Relaxed surfaces of TeGeAs6Ga8 (F-43m)

Miller indices refer to the conventional cell with roughly a = 11.5 Å. A slab's termination, or an adsorbate's site, needn't be the most stable one. Unless it was free, the lattice is the bulk crystal's, which may come from another functional.

A (110) slab (18 As, 24 Ga, 3 Ge and 3 Te atoms), relaxed in r2SCAN:
48
Lattice="8.1189 0 0 0 11.4819 0 0 0 26.5077" pbc="T T F"
As 2.043 2.746 6.999
As 6.076 2.746 6.999
Ga 0 3.886 7.634
Ga 4.059 3.915 7.623
Ge 0 5.847 9.027
Te 0 11.397 8.963
As 4.059 11.389 8.969
Ga 2.192 1.474 9.149
Ga 5.927 1.474 9.149
As 4.059 5.827 9.207
Ga 1.973 6.992 9.664
Ga 6.146 6.992 9.664
Ga 4.059 4.157 11.107
Ga 0 4.433 11.135
As 1.963 2.903 11.203
As 6.156 2.903 11.203
As 2.081 8.8 11.246
As 6.038 8.8 11.246
Ga 4.059 10.384 11.183
Ga 0 10.144 11.275
As 0 0.137 13.254
Ge 4.059 0.131 13.254
Ga 2.077 1.501 13.254
Ga 6.042 1.501 13.254
As 0 5.798 13.254
Te 4.059 5.806 13.254
Ga 1.865 7.404 13.254
Ga 6.254 7.404 13.254
Ga 0 10.144 15.233
As 1.963 2.903 15.305
As 6.156 2.903 15.305
As 2.081 8.8 15.262
As 6.038 8.8 15.262
Ga 4.059 10.384 15.325
Ga 4.059 4.157 15.4
Ga 0 4.433 15.373
Ga 1.973 6.992 16.844
Ga 6.146 6.992 16.844
As 4.059 5.827 17.301
Ga 2.192 1.474 17.359
Ga 5.927 1.474 17.359
Ge 0 5.847 17.481
Te 0 11.397 17.545
As 4.059 11.389 17.538
Ga 0 3.886 18.874
Ga 4.059 3.915 18.885
As 2.043 2.746 19.509
As 6.076 2.746 19.509

A (110) slab (18 As, 24 Ga, 3 Ge and 3 Te atoms), relaxed in r2SCAN with the first 16 atoms held:
48
Lattice="8.1189 0 0 0 11.4819 0 0 0 24.5751" pbc="T T F"
Ga 4.059 4.188 11.189
Ga 0 4.361 11.278
As 2.064 8.611 11.321
As 6.055 8.611 11.321
As 1.995 2.87 11.391
As 6.124 2.87 11.391
Ga 4.059 10.102 11.433
Ga 0 9.929 11.522
As 0 0.049 13.386
Ge 4.059 0 13.386
Ga 2.107 1.38 13.386
Ga 6.012 1.38 13.386
As 0 5.692 13.386
Te 4.059 5.741 13.386
Ga 1.863 7.294 13.386
Ga 6.256 7.294 13.386
As 2.034 2.719 7.096
As 6.085 2.719 7.096
As 2.126 8.416 7.118
As 5.993 8.416 7.118
Ga 0 9.397 7.632
Ga 4.059 3.941 7.716
Ga 0 3.953 7.767
Ga 4.059 9.716 7.781
Te 0 0.005 9.303
Ga 2.171 1.614 9.272
Ga 5.948 1.614 9.272
Ge 0 5.78 9.305
As 4.059 5.788 9.309
Ga 1.986 7.14 9.282
Ga 6.133 7.14 9.282
As 4.059 0.04 9.38
As 1.975 2.95 15.327
As 6.143 2.95 15.327
Ga 0 9.947 15.294
Ga 4.059 10.085 15.362
As 2.049 8.604 15.461
As 6.07 8.604 15.461
Ga 4.059 4.22 15.69
Ga 0 4.498 15.653
Ga 2.215 1.161 16.886
Ga 5.904 1.161 16.886
Ga 1.915 6.697 17.049
Ga 6.204 6.697 17.049
As 4.059 5.658 17.622
As 4.059 11.302 17.625
Te 0 11.387 17.638
Ge 0 5.479 17.937

A (331) slab (24 As, 32 Ga, 4 Ge and 4 Te atoms), relaxed in r2SCAN with the first 28 atoms held:
64
Lattice="8.1189 0 0 4.0595 17.6948 0 0 0 23.8694" pbc="T T F"
Ga 8.119 16.835 9.854
Ga 4.059 16.687 9.98
Te 4.059 6.519 10.12
As 8.119 6.471 10.132
As 6.124 15.359 10.087
As 10.114 15.359 10.087
Ga 8.119 11.023 10.973
Ga 4.059 11.211 11.02
Ga 2.107 2.275 11.121
Ga 6.012 2.275 11.121
Ge 4.059 0.931 11.437
As 8.119 0.979 11.426
As 6.055 9.787 11.471
As 10.183 9.787 11.471
Ga 5.923 14.55 12.398
Ga 10.315 14.55 12.398
Ga 8.119 5.659 12.488
Ga 4.059 5.511 12.614
As 1.995 4.183 12.721
As 6.124 4.183 12.721
As 4.059 12.991 12.766
Te 8.119 13.038 12.755
Ga 4.059 17.542 13.607
Ga 4.059 0.036 13.654
Ga 6.167 8.794 13.755
Ga 10.071 8.794 13.755
As 4.059 7.498 14.06
Ge 8.119 7.45 14.072
As 2.009 8.542 7.316
As 6.11 8.542 7.316
Te 4.059 17.506 7.325
As 8.119 17.452 7.363
Ga 4.059 4.981 7.619
Ga 4.059 9.811 7.628
Ga 8.119 9.857 7.621
Ga 2.196 1.219 7.786
Ga 5.923 1.219 7.786
Ge 4.059 12.001 8.592
As 8.119 12.091 8.673
As 2.172 3.368 8.802
As 5.947 3.368 8.802
Ga 8.119 4.365 8.904
Ga 6.02 13.276 8.901
Ga 10.218 13.276 8.901
Ga 1.91 8.02 9.754
Ga 6.209 8.02 9.754
As 6.13 16.297 14.03
As 10.108 16.297 14.03
Ga 2.202 3.159 15.022
Ga 5.917 3.159 15.022
Ga 4.059 11.734 15.027
Ga 8.119 11.752 15.322
As 4.059 1.636 15.515
Te 8.119 1.67 15.519
As 6.061 10.472 15.556
As 10.177 10.472 15.556
Ga 8.119 5.895 15.917
Ga 4.059 5.932 15.961
Ga 6.264 14.86 16.006
Ga 9.974 14.86 16.006
Ge 4.059 13.943 16.116
As 2.041 4.881 16.805
As 6.078 4.881 16.805
As 8.119 13.757 16.98

A (111) slab (12 As, 16 Ga, 2 Ge and 2 Te atoms), relaxed in r2SCAN with the first 16 atoms held:
32
Lattice="8.1189 0 0 -4.0595 7.0312 0 0 0 25.0289" pbc="T T F"
Ga 2.196 1.268 10.345
Ga 5.923 1.268 10.345
Ga 4.059 4.495 10.345
Ga 0 4.687 10.318
Te 0 0 11.242
As -1.995 3.536 11.27
As 1.995 3.536 11.27
As 0 6.991 11.27
Ga 4.059 0.09 13.759
Ga 2.107 3.471 13.759
Ga 6.012 3.471 13.759
Ga 0 0 13.931
As 0 2.384 14.528
As -1.995 5.839 14.528
As 1.995 5.839 14.528
Ge 4.059 2.344 14.556
Ga 4.059 2.344 6.252
Ga 0 2.291 7.674
Ga -2.075 5.886 7.674
Ga 2.075 5.886 7.674
Ge 0 4.687 7.785
As 2.15 1.241 7.854
As 5.969 1.241 7.854
As 4.059 4.548 7.854
Ga 0 2.254 17.006
Ga -2.107 5.904 17.006
Ga 2.107 5.904 17.006
Ga 4.059 2.344 17.118
As 2.033 1.174 17.803
As 6.086 1.174 17.803
As 4.059 4.684 17.803
Te 0 4.687 18.093
